Relaxed crystal structures

Mn2CoPd2 (I4/mmm), relaxed in r2SCAN:
{"group": "I4/mmm", "cell": {"a": 2.957, "c": 15.785}, "sites": [["Mn", "4e", 0, 0, 0.4117], ["Co", "2a", 0, 0, 0], ["Pd", "4e", 0, 0, 0.1897]]}

Mn3Pd4Sn (Im-3m), relaxed in r2SCAN:
{"group": "Im-3m", "cell": {"a": 6.315}, "sites": [["Sn", "2a", 0, 0, 0], ["Mn", "6b", 0, 0.5, 0.5], ["Pd", "8c", 0.25, 0.25, 0.25]]}

MnPd (P4/mmm), relaxed in r2SCAN:
{"group": "P4/mmm", "cell": {"a": 3.927, "c": 7.701}, "sites": [["Mn", "2f", 0, 0.5, 0], ["Mn", "2g", 0, 0, 0.2638], ["Pd", "2h", 0.5, 0.5, 0.2359], ["Pd", "2e", 0, 0.5, 0.5]]}

MnPd2Zn3 (Pmmm), relaxed in r2SCAN:
{"group": "Pmmm", "cell": {"a": 2.87, "b": 3.501, "c": 8.392}, "sites": [["Mn", "1a", 0, 0, 0], ["Pd", "2q", 0, 0, 0.3282], ["Zn", "1h", 0.5, 0.5, 0.5], ["Zn", "2t", 0.5, 0.5, 0.1693]]}

Pd2CuZn3 (P4/mmm), no spin, relaxed in r2SCAN:
{"group": "P4/mmm", "cell": {"a": 2.936, "c": 9.355}, "sites": [["Pd", "2g", 0, 0, 0.3285], ["Cu", "1a", 0, 0, 0], ["Zn", "1d", 0.5, 0.5, 0.5], ["Zn", "2h", 0.5, 0.5, 0.155]]}

Pd2AgZn3 (P4/mmm), no spin, relaxed in r2SCAN:
{"group": "P4/mmm", "cell": {"a": 2.9, "c": 10.348}, "sites": [["Pd", "2g", 0, 0, 0.34], ["Ag", "1a", 0, 0, 0], ["Zn", "1d", 0.5, 0.5, 0.5], ["Zn", "2h", 0.5, 0.5, 0.181]]}

MnPdBe (P4/mmm), relaxed in r2SCAN:
{"group": "P4/mmm", "cell": {"a": 2.782, "c": 9.538}, "sites": [["Be", "1a", 0, 0, 0], ["Mn", "2h", 0.5, 0.5, 0.155], ["Pd", "2g", 0, 0, 0.3518], ["Be", "1d", 0.5, 0.5, 0.5]]}

Mn2Pd2Be (Immm), relaxed in r2SCAN:
{"group": "Immm", "cell": {"a": 2.787, "b": 3.54, "c": 13.879}, "sites": [["Mn", "4i", 0, 0, 0.4036], ["Pd", "4i", 0, 0, 0.1896], ["Be", "2a", 0, 0, 0]]}

MnPdGa (I4mm), relaxed in r2SCAN:
{"group": "I4mm", "cell": {"a": 3.267, "c": 8.422}, "sites": [["Mn", "2a", 0, 0, 0], ["Pd", "2a", 0, 0, 0.3282], ["Ga", "2a", 0, 0, 0.6701]]}
